Relaxed structures: I4/mmm MoSi2(001) on Imma SiB3(100)

8 cells of MoSi2(001) on 1 of SiB3(100), with [100] along [001]; the film is strained by −1.9% and −3.1% in the plane and +1.3% along its normal. The learned potential PET-MAD placed the film on the substrate, for up to three pairs of terminations. DFT then relaxed up to 6 Å on each side of the interface, with the rest of the substrate held and the rest of the film rigid, and the same atoms of each slab alone.

The interface (144 B, 24 Mo and 96 Si atoms), relaxed in r2SCAN+rVV10:
264
Lattice="6.1996 0 0 0 12.5422 0 0 0 50.4" pbc="T T F"
Si 0.878 3.12 6.994
Si 5.349 9.391 6.979
B 5.392 0.054 7.462
B 5.416 6.2 7.459
B 0.81 6.325 7.468
B 0.786 12.472 7.463
B 0.09 1.461 7.851
B 0.117 4.791 7.862
B 6.113 7.732 7.853
B 6.087 11.064 7.86
B 4.787 1.018 8.736
B 4.809 5.244 8.739
B 1.415 7.292 8.739
B 1.392 11.515 8.74
B 1.468 0.83 8.757
Si 3.071 1.993 8.76
Si 3.091 4.279 8.783
B 1.488 5.439 8.769
B 4.734 7.1 8.755
Si 3.13 8.266 8.754
Si 3.109 10.549 8.781
B 4.713 11.708 8.764
B 0.035 1.424 9.686
B 0.052 4.848 9.694
B 6.164 7.695 9.687
B 6.149 11.119 9.692
B 5.236 0.046 10.202
B 5.247 6.225 10.2
B 0.963 6.318 10.203
B 0.952 12.495 10.201
Si 0.398 3.131 10.735
Si 5.808 9.403 10.736
Si 2.701 3.131 11.03
Si 3.504 9.402 11.028
B 4.063 0.028 11.464
B 4.067 6.243 11.463
B 2.137 6.299 11.465
B 2.132 12.514 11.463
B 3.08 1.409 12.009
B 3.081 4.861 12.009
B 3.12 7.68 12.009
B 3.12 11.132 12.008
B 1.681 0.869 12.925
B 4.488 0.934 12.925
Si 6.184 1.94 12.925
Si 6.184 4.332 12.925
B 4.488 5.337 12.925
B 1.681 5.402 12.925
B 4.519 7.14 12.925
B 1.712 7.205 12.925
Si 0.016 8.211 12.925
Si 0.016 10.603 12.925
B 1.712 11.608 12.925
B 4.519 11.673 12.925
B 3.084 1.414 13.852
B 3.084 4.857 13.852
B 3.116 7.685 13.852
B 3.116 11.128 13.852
B 4.062 0.02 14.388
B 2.137 6.291 14.388
B 4.062 6.251 14.388
B 2.137 12.522 14.388
Si 2.706 3.136 14.861
Si 3.494 9.407 14.861
Si 0.394 3.136 15.166
Si 5.806 9.407 15.166
B 5.237 0.02 15.639
B 0.963 6.291 15.639
B 5.237 6.251 15.639
B 0.963 12.522 15.639
B 0.016 1.414 16.175
B 0.016 4.857 16.175
B 6.184 7.685 16.175
B 6.184 11.128 16.175
B 1.419 0.869 17.102
B 4.812 0.934 17.102
Si 3.116 1.94 17.102
Si 3.116 4.332 17.102
B 4.812 5.337 17.102
B 1.419 5.402 17.102
B 4.781 7.14 17.102
B 1.388 7.205 17.102
Si 3.084 8.211 17.102
Si 3.084 10.603 17.102
B 1.388 11.608 17.102
B 4.781 11.673 17.102
B 0.016 1.414 18.028
B 0.016 4.857 18.028
B 6.184 7.685 18.028
B 6.184 11.128 18.028
B 5.237 0.02 18.564
B 0.963 6.291 18.564
B 5.237 6.251 18.564
B 0.963 12.522 18.564
Si 0.394 3.136 19.038
Si 5.806 9.407 19.038
Si 2.706 3.136 19.342
Si 3.494 9.407 19.342
B 4.062 0.02 19.815
B 2.137 6.291 19.815
B 4.062 6.251 19.815
B 2.137 12.522 19.815
B 3.084 1.414 20.352
B 3.084 4.857 20.352
B 3.116 7.685 20.352
B 3.116 11.128 20.352
B 1.681 0.869 21.278
B 4.488 0.934 21.278
Si 6.184 1.94 21.278
Si 6.184 4.332 21.278
B 4.488 5.337 21.278
B 1.681 5.402 21.278
B 4.519 7.14 21.278
B 1.712 7.205 21.278
Si 0.016 8.211 21.278
Si 0.016 10.603 21.278
B 1.712 11.608 21.278
B 4.519 11.673 21.278
B 3.084 1.414 22.204
B 3.084 4.857 22.204
B 3.116 7.685 22.204
B 3.116 11.128 22.204
B 4.062 0.02 22.741
B 2.137 6.291 22.741
B 4.062 6.251 22.741
B 2.137 12.522 22.741
Si 2.706 3.136 23.214
Si 3.494 9.407 23.214
Si 0.394 3.136 23.518
Si 5.806 9.407 23.518
B 5.237 0.02 23.991
B 0.963 6.291 23.991
B 5.237 6.251 23.991
B 0.963 12.522 23.991
B 0.016 1.414 24.528
B 0.016 4.857 24.528
B 6.184 7.685 24.528
B 6.184 11.128 24.528
B 1.419 0.869 25.454
B 4.812 0.934 25.454
Si 3.116 1.94 25.454
Si 3.116 4.332 25.454
B 4.812 5.337 25.454
B 1.419 5.402 25.454
B 4.781 7.14 25.454
B 1.388 7.205 25.454
Si 3.084 8.211 25.454
Si 3.084 10.603 25.454
B 1.388 11.608 25.454
B 4.781 11.673 25.454
B 0.018 1.419 26.373
B 0.018 4.851 26.373
B 6.182 7.69 26.373
B 6.182 11.123 26.373
B 5.239 0.018 26.917
B 0.961 6.289 26.917
B 5.239 6.252 26.917
B 0.961 12.523 26.917
Si 0.376 3.135 27.39
Si 5.826 9.406 27.39
Si 2.698 3.134 27.707
Si 3.504 9.405 27.706
B 4.084 0.013 28.19
B 2.116 6.284 28.191
B 4.084 6.255 28.19
B 2.116 12.526 28.191
B 3.091 1.403 28.718
B 3.091 4.864 28.716
B 3.109 7.675 28.718
B 3.109 11.135 28.716
B 1.657 0.884 29.659
B 4.527 0.918 29.654
Si 6.193 1.998 29.68
Si 6.193 4.268 29.678
B 4.526 5.348 29.652
B 1.657 5.382 29.657
B 1.674 7.189 29.654
B 4.544 7.155 29.658
Si 0.007 8.269 29.68
Si 0.007 10.539 29.679
B 1.674 11.619 29.653
B 4.544 11.653 29.657
B 3.09 1.412 30.519
B 3.089 4.852 30.517
B 3.111 7.684 30.519
B 3.111 11.123 30.517
B 3.999 0.004 31.092
B 2.202 6.275 31.092
B 3.999 6.26 31.092
B 2.202 12.531 31.092
Si 3.094 3.133 31.522
Si 3.108 9.404 31.522
Si 1.438 6.268 32.973
Si 4.765 6.262 32.973
Si 1.438 12.533 32.973
Si 4.765 12.539 32.973
Si 1.354 3.13 33.068
Si 4.844 3.13 33.065
Si 1.359 9.401 33.066
Si 4.849 9.401 33.068
Mo 0.001 1.551 34.379
Mo 3.1 1.58 34.387
Mo 0.001 4.709 34.379
Mo 3.1 4.678 34.386
Mo 0.002 7.822 34.379
Mo 3.102 7.852 34.387
Mo 3.102 10.949 34.386
Mo 0.002 10.98 34.379
Si 1.584 6.265 35.643
Si 4.619 6.265 35.643
Si 1.584 12.536 35.643
Si 4.619 12.536 35.643
Si 1.555 3.13 35.653
Si 4.646 3.13 35.653
Si 1.556 9.401 35.653
Si 4.647 9.401 35.653
Si 0.001 1.555 36.983
Si 3.101 1.563 36.971
Si 0.001 4.704 36.983
Si 3.101 4.696 36.971
Si 0.002 7.826 36.983
Si 3.101 7.835 36.971
Si 0.002 10.975 36.983
Si 3.101 10.967 36.971
Mo 1.551 3.13 38.307
Mo 4.651 3.13 38.307
Mo 1.551 6.265 38.307
Mo 4.651 6.265 38.307
Mo 1.551 9.401 38.307
Mo 4.651 9.401 38.307
Mo 1.551 12.536 38.307
Mo 4.651 12.536 38.307
Si 0.002 1.562 39.601
Si 3.102 1.562 39.601
Si 0.002 4.697 39.601
Si 3.102 4.697 39.601
Si 0.002 7.833 39.601
Si 3.102 7.833 39.601
Si 0.002 10.969 39.601
Si 3.102 10.969 39.601
Si 1.553 3.129 40.92
Si 4.652 3.129 40.92
Si 1.553 6.264 40.92
Si 4.652 6.264 40.92
Si 1.553 9.4 40.92
Si 4.652 9.4 40.92
Si 1.553 12.535 40.92
Si 4.652 12.535 40.92
Mo 0.002 1.561 42.171
Mo 3.102 1.561 42.171
Mo 0.002 4.697 42.171
Mo 3.102 4.697 42.171
Mo 0.002 7.832 42.171
Mo 3.102 7.832 42.171
Mo 0.002 10.968 42.171
Mo 3.102 10.968 42.171
Si 1.555 3.128 43.466
Si 4.655 3.128 43.466
Si 1.555 6.264 43.466
Si 4.655 6.264 43.466
Si 1.555 9.399 43.466
Si 4.655 9.399 43.466
Si 1.555 12.535 43.466
Si 4.655 12.535 43.466

The strained slab of I4/mmm MoSi2(001) alone (24 Mo and 48 Si atoms), relaxed in r2SCAN+rVV10:
72
Lattice="6.1996 0 0 0 12.5422 0 0 0 24" pbc="T T F"
Si 1.55 3.128 6.787
Si 4.649 3.128 6.787
Si 1.55 6.263 6.787
Si 4.649 6.263 6.787
Si 1.55 9.399 6.787
Si 4.65 9.399 6.787
Si 1.55 12.534 6.787
Si 4.649 12.534 6.787
Mo 0 1.56 8.077
Mo 3.1 1.56 8.077
Mo 0 4.695 8.077
Mo 3.1 4.695 8.077
Mo 0 7.831 8.077
Mo 3.1 7.831 8.077
Mo 0 10.966 8.077
Mo 3.1 10.966 8.077
Si 1.55 3.128 9.355
Si 4.65 3.127 9.355
Si 1.55 6.263 9.355
Si 4.65 6.263 9.355
Si 1.55 9.399 9.355
Si 4.65 9.399 9.355
Si 1.55 12.534 9.355
Si 4.65 12.534 9.355
Si 0.002 1.559 10.673
Si 3.101 1.559 10.673
Si 0.002 4.695 10.673
Si 3.101 4.694 10.673
Si 0.002 7.83 10.673
Si 3.101 7.83 10.673
Si 0.002 10.966 10.673
Si 3.101 10.966 10.673
Mo 1.552 3.127 12
Mo 4.652 3.127 12
Mo 1.552 6.262 12
Mo 4.652 6.262 12
Mo 1.552 9.398 12
Mo 4.652 9.398 12
Mo 1.552 12.533 12
Mo 4.652 12.533 12
Si 0.002 1.559 13.294
Si 3.102 1.559 13.294
Si 0.002 4.694 13.294
Si 3.102 4.694 13.294
Si 0.002 7.83 13.294
Si 3.102 7.83 13.294
Si 0.002 10.966 13.294
Si 3.102 10.966 13.294
Si 1.553 3.126 14.613
Si 4.653 3.126 14.613
Si 1.553 6.261 14.613
Si 4.653 6.261 14.613
Si 1.553 9.397 14.613
Si 4.653 9.397 14.613
Si 1.553 12.532 14.613
Si 4.653 12.532 14.613
Mo 0.003 1.558 15.864
Mo 3.103 1.558 15.864
Mo 0.003 4.694 15.864
Mo 3.103 4.694 15.864
Mo 0.003 7.829 15.864
Mo 3.103 7.829 15.864
Mo 0.003 10.965 15.864
Mo 3.103 10.965 15.864
Si 1.555 3.125 17.159
Si 4.655 3.125 17.159
Si 1.555 6.261 17.159
Si 4.655 6.261 17.159
Si 1.555 9.396 17.159
Si 4.655 9.396 17.159
Si 1.555 12.532 17.159
Si 4.655 12.532 17.159

The interface (144 B, 24 Mo and 96 Si atoms), relaxed in r2SCAN+rVV10:
264
Lattice="6.1996 0 0 0 12.5422 0 0 0 50.4" pbc="T T F"
Si 3.209 9.412 6.761
Si 5.437 9.403 7.297
B 0.766 0.062 7.676
B 5.363 0.109 7.73
B 0.764 6.2 7.675
B 5.361 6.152 7.73
B 6.125 7.674 8.045
B 6.126 11.131 8.046
B 0.007 1.439 8.193
B 0.007 4.824 8.191
Si 3.087 8.169 8.784
Si 3.088 10.624 8.821
B 1.397 7.182 8.946
B 1.399 11.622 8.948
B 1.453 0.928 8.986
B 4.759 1.021 9.04
Si 3.089 2.025 9.019
Si 3.087 4.229 9.023
B 4.755 5.235 9.039
B 1.454 5.333 8.986
B 4.716 7.076 9.013
B 4.718 11.726 9.013
B 6.17 7.659 9.883
B 6.172 11.147 9.887
B 0.025 1.46 9.96
B 0.023 4.801 9.957
B 0.966 6.275 10.433
B 0.968 12.529 10.435
B 5.245 0.045 10.462
B 5.244 6.218 10.46
Si 5.812 9.402 10.909
Si 0.419 3.131 11.005
Si 3.485 9.407 11.166
Si 2.733 3.134 11.28
B 4.063 0.021 11.707
B 4.062 6.246 11.706
B 2.141 6.293 11.696
B 2.143 12.517 11.696
B 3.12 7.692 12.227
B 3.121 11.119 12.232
B 3.083 1.411 12.255
B 3.082 4.859 12.257
B 1.681 0.869 13.159
B 4.488 0.934 13.159
Si 6.184 1.94 13.159
Si 6.184 4.332 13.159
B 4.488 5.337 13.159
B 1.681 5.402 13.159
B 4.519 7.14 13.159
B 1.712 7.205 13.159
Si 0.016 8.211 13.159
Si 0.016 10.603 13.159
B 1.712 11.608 13.159
B 4.519 11.673 13.159
B 3.084 1.414 14.086
B 3.084 4.857 14.086
B 3.116 7.685 14.086
B 3.116 11.128 14.086
B 4.062 0.02 14.622
B 2.137 6.291 14.622
B 4.062 6.251 14.622
B 2.137 12.522 14.622
Si 2.706 3.136 15.095
Si 3.494 9.407 15.095
Si 0.394 3.136 15.4
Si 5.806 9.407 15.4
B 5.237 0.02 15.873
B 0.963 6.291 15.873
B 5.237 6.251 15.873
B 0.963 12.522 15.873
B 0.016 1.414 16.409
B 0.016 4.857 16.409
B 6.184 7.685 16.409
B 6.184 11.128 16.409
B 1.419 0.869 17.336
B 4.812 0.934 17.336
Si 3.116 1.94 17.336
Si 3.116 4.332 17.336
B 4.812 5.337 17.336
B 1.419 5.402 17.336
B 4.781 7.14 17.336
B 1.388 7.205 17.336
Si 3.084 8.211 17.336
Si 3.084 10.603 17.336
B 1.388 11.608 17.336
B 4.781 11.673 17.336
B 0.016 1.414 18.262
B 0.016 4.857 18.262
B 6.184 7.685 18.262
B 6.184 11.128 18.262
B 5.237 0.02 18.799
B 0.963 6.291 18.799
B 5.237 6.251 18.799
B 0.963 12.522 18.799
Si 0.394 3.136 19.272
Si 5.806 9.407 19.272
Si 2.706 3.136 19.576
Si 3.494 9.407 19.576
B 4.062 0.02 20.049
B 2.137 6.291 20.049
B 4.062 6.251 20.049
B 2.137 12.522 20.049
B 3.084 1.414 20.586
B 3.084 4.857 20.586
B 3.116 7.685 20.586
B 3.116 11.128 20.586
B 1.681 0.869 21.512
B 4.488 0.934 21.512
Si 6.184 1.94 21.512
Si 6.184 4.332 21.512
B 4.488 5.337 21.512
B 1.681 5.402 21.512
B 4.519 7.14 21.512
B 1.712 7.205 21.512
Si 0.016 8.211 21.512
Si 0.016 10.603 21.512
B 1.712 11.608 21.512
B 4.519 11.673 21.512
B 3.084 1.414 22.438
B 3.084 4.857 22.438
B 3.116 7.685 22.438
B 3.116 11.128 22.438
B 4.062 0.02 22.975
B 2.137 6.291 22.975
B 4.062 6.251 22.975
B 2.137 12.522 22.975
Si 2.706 3.136 23.448
Si 3.494 9.407 23.448
Si 0.394 3.136 23.752
Si 5.806 9.407 23.752
B 5.237 0.02 24.225
B 0.963 6.291 24.225
B 5.237 6.251 24.225
B 0.963 12.522 24.225
B 0.016 1.414 24.762
B 0.016 4.857 24.762
B 6.184 7.685 24.762
B 6.184 11.128 24.762
B 1.419 0.869 25.688
B 4.812 0.934 25.688
Si 3.116 1.94 25.688
Si 3.116 4.332 25.688
B 4.812 5.337 25.688
B 1.419 5.402 25.688
B 4.781 7.14 25.688
B 1.388 7.205 25.688
Si 3.084 8.211 25.688
Si 3.084 10.603 25.688
B 1.388 11.608 25.688
B 4.781 11.673 25.688
B 0.017 1.405 26.619
B 0.017 4.866 26.619
B 6.182 7.699 26.599
B 6.182 11.114 26.599
B 5.239 0.003 27.153
B 0.963 6.308 27.153
B 5.239 6.267 27.153
B 0.963 12.505 27.152
Si 0.394 3.136 27.626
Si 5.841 9.406 27.623
Si 2.714 3.136 27.939
Si 3.523 9.406 27.935
B 2.13 6.33 28.42
B 4.077 6.291 28.42
B 2.13 12.484 28.42
B 4.077 12.523 28.42
B 3.087 1.378 28.927
B 3.086 4.894 28.927
B 3.121 7.71 28.971
B 3.122 11.103 28.97
B 1.673 0.836 29.872
B 4.502 0.892 29.867
Si 6.193 1.896 29.854
Si 6.193 4.378 29.854
B 1.672 5.436 29.873
B 4.502 5.38 29.867
B 1.69 7.231 29.905
B 4.55 7.173 29.907
Si 0.011 8.287 29.912
Si 0.012 10.527 29.914
B 1.691 11.583 29.904
B 4.55 11.641 29.907
B 3.079 1.407 30.719
B 3.079 4.865 30.719
B 3.138 7.711 30.805
B 3.138 11.103 30.804
B 3.996 0.017 31.331
B 2.204 6.293 31.335
B 3.996 6.255 31.331
B 2.205 12.522 31.335
Si 3.067 3.136 31.636
Si 6.179 3.136 31.932
Si 3.089 9.408 31.906
Si 1.538 6.319 33.268
Si 4.606 6.312 33.277
Si 1.351 9.41 33.348
Si 1.538 12.503 33.268
Si 4.606 12.51 33.277
Si 1.653 3.14 33.461
Si 4.494 3.14 33.462
Mo 6.173 1.591 34.644
Mo 6.173 4.688 34.645
Mo 6.162 7.832 34.672
Mo 3.096 7.862 34.705
Mo 3.097 10.959 34.705
Mo 6.162 10.99 34.673
Mo 3.076 1.554 34.768
Mo 3.076 4.726 34.768
Si 1.514 6.334 35.934
Si 1.518 9.411 35.941
Si 4.641 9.411 35.887
Si 1.514 12.487 35.934
Si 1.519 3.14 35.991
Si 4.628 3.14 35.994
Si 4.632 6.291 35.966
Si 4.633 12.531 35.966
Si 3.071 1.562 37.299
Si 6.181 1.559 37.287
Si 3.071 4.717 37.299
Si 6.181 4.72 37.287
Si 3.081 7.849 37.276
Si 6.175 7.849 37.278
Si 3.081 10.973 37.276
Si 6.175 10.972 37.278
Mo 1.526 0.004 38.617
Mo 4.626 0.004 38.617
Mo 1.526 3.14 38.617
Mo 4.626 3.14 38.617
Mo 1.526 6.275 38.617
Mo 4.626 6.275 38.617
Mo 1.526 9.411 38.617
Mo 4.626 9.411 38.617
Si 3.077 1.572 39.911
Si 6.176 1.572 39.911
Si 3.077 4.707 39.911
Si 6.176 4.707 39.911
Si 3.077 7.843 39.911
Si 6.176 7.843 39.911
Si 3.077 10.978 39.911
Si 6.176 10.978 39.911
Si 1.528 0.003 41.23
Si 4.627 0.003 41.23
Si 1.528 3.139 41.23
Si 4.627 3.139 41.23
Si 1.528 6.274 41.23
Si 4.627 6.274 41.23
Si 1.528 9.41 41.23
Si 4.627 9.41 41.23
Mo 3.077 1.571 42.481
Mo 6.177 1.571 42.481
Mo 3.077 4.706 42.481
Mo 6.177 4.706 42.481
Mo 3.077 7.842 42.481
Mo 6.177 7.842 42.481
Mo 3.077 10.977 42.481
Mo 6.177 10.977 42.481
Si 1.53 0.002 43.776
Si 4.63 0.002 43.776
Si 1.53 3.138 43.776
Si 4.63 3.138 43.776
Si 1.53 6.273 43.776
Si 4.63 6.273 43.776
Si 1.53 9.409 43.776
Si 4.63 9.409 43.776
